Relaxed structures: In0.625Al0.125Ga0.25P/In0.625Al0.375As on InP(001)

Each layer is strained to the substrate's lattice, and an alloy is one quasirandom cell.

Bulk In0.625Al0.125Ga0.25P, strained in its (001) plane (2 Al, 4 Ga, 10 In and 16 P atoms), relaxed in r2SCAN+rVV10:
32
Lattice="8.3226 0 0 0 8.3226 0 0 0 11.0775" pbc="T T T"
In 8.281 0.001 0.747
Ga 4.187 4.16 0.75
Ga 8.29 4.159 0.733
Al 4.188 0.003 0.762
P 2.075 4.161 1.918
P 2.185 0 2.017
P 6.238 4.164 2.077
P 6.123 0.002 2.181
In 2.113 2.117 3.411
Ga 6.206 2.118 3.413
In 2.116 6.206 3.411
Al 6.209 6.212 3.414
P 8.219 2.08 4.704
P 8.221 6.243 4.699
P 4.262 2.188 4.817
P 4.266 6.131 4.812
In 8.286 -0.001 6.175
Ga 4.206 4.161 6.17
In 8.292 4.162 6.168
In 4.198 8.321 6.181
P 2.198 4.16 7.491
P 2.08 -0.001 7.611
P 6.134 4.161 7.555
P 6.244 8.322 7.676
In 2.123 2.12 9.045
In 2.124 6.201 9.046
In 6.205 2.121 9.063
In 6.205 6.201 9.064
P 8.317 2.193 10.472
P 8.318 6.128 10.473
P 4.171 2.08 10.589
P 4.173 6.243 10.592

A superlattice of the two layers (11 Al, 24 As, 7 Ga, 30 In and 24 P atoms), relaxed in r2SCAN:
96
Lattice="8.3226 0 0 0 8.3226 0 0 0 34.5184" pbc="T T T"
In 8.279 0.001 0.736
Ga 4.188 4.16 0.734
Ga 8.287 4.159 0.728
Al 4.19 0.003 0.757
P 2.077 4.162 1.913
P 2.184 0.001 2.013
P 6.235 4.164 2.075
P 6.124 0.001 2.179
In 2.113 2.116 3.411
Ga 6.206 2.118 3.414
In 2.116 6.207 3.411
Al 6.209 6.213 3.414
P 8.22 2.08 4.704
P 8.22 6.243 4.699
P 4.262 2.188 4.816
P 4.266 6.132 4.812
Ga 4.206 4.161 6.169
In 8.292 4.162 6.169
In 4.198 8.32 6.182
In 8.287 8.322 6.176
P 2.199 4.16 7.493
P 2.08 -0.001 7.613
P 6.134 4.161 7.556
P 6.244 8.322 7.678
In 2.124 2.12 9.047
In 2.125 6.201 9.048
In 6.205 2.121 9.065
In 6.205 6.201 9.067
P 8.318 2.192 10.474
P 8.318 6.129 10.475
P 4.172 2.08 10.593
P 4.173 6.244 10.596
Al 4.189 0.003 11.845
In 8.283 0.001 11.827
Ga 4.187 4.16 11.833
Ga 8.291 4.159 11.812
P 2.076 4.161 13.002
P 2.185 0.001 13.1
P 6.24 4.165 13.161
P 6.126 0.002 13.261
In 2.112 2.116 14.496
Ga 6.207 2.118 14.497
In 2.114 6.208 14.496
Al 6.21 6.215 14.498
P 8.218 2.083 15.794
P 8.219 6.241 15.788
P 4.264 2.189 15.906
P 4.268 6.132 15.901
In 8.284 -0.001 17.265
Al 4.2 4.162 17.261
In 8.287 4.162 17.269
In 4.199 8.322 17.273
As 2.192 4.16 18.688
As 6.13 4.161 18.75
As 2.079 0 18.807
As 6.244 8.322 18.871
In 2.121 2.118 20.347
In 2.121 6.203 20.347
In 6.207 2.12 20.362
In 6.207 6.202 20.362
As 8.317 2.191 21.884
As 8.317 6.131 21.884
As 4.172 2.081 21.998
As 4.172 6.241 21.999
Al 4.194 0 23.342
In 8.279 0 23.336
Al 4.19 4.161 23.336
Al 8.287 4.161 23.33
As 2.077 4.161 24.597
As 2.185 0 24.71
As 6.237 4.161 24.771
As 6.125 0 24.882
In 2.117 2.117 26.215
Al 6.208 2.112 26.211
In 2.117 6.205 26.215
Al 6.208 6.21 26.211
As 8.224 2.081 27.608
As 8.224 6.242 27.608
As 4.265 2.189 27.724
As 4.265 6.133 27.724
In 4.192 0 29.19
In 8.292 0 29.189
Al 4.192 4.161 29.188
In 8.293 4.161 29.189
As 2.19 4.162 30.616
As 2.08 0 30.737
As 6.13 4.162 30.668
As 6.243 0 30.789
In 2.122 2.12 32.274
In 6.204 2.121 32.286
In 2.122 6.203 32.276
In 6.204 6.202 32.286
As 8.315 2.189 33.802
As 8.315 6.133 33.803
As 4.172 2.077 33.917
As 4.173 6.247 33.92
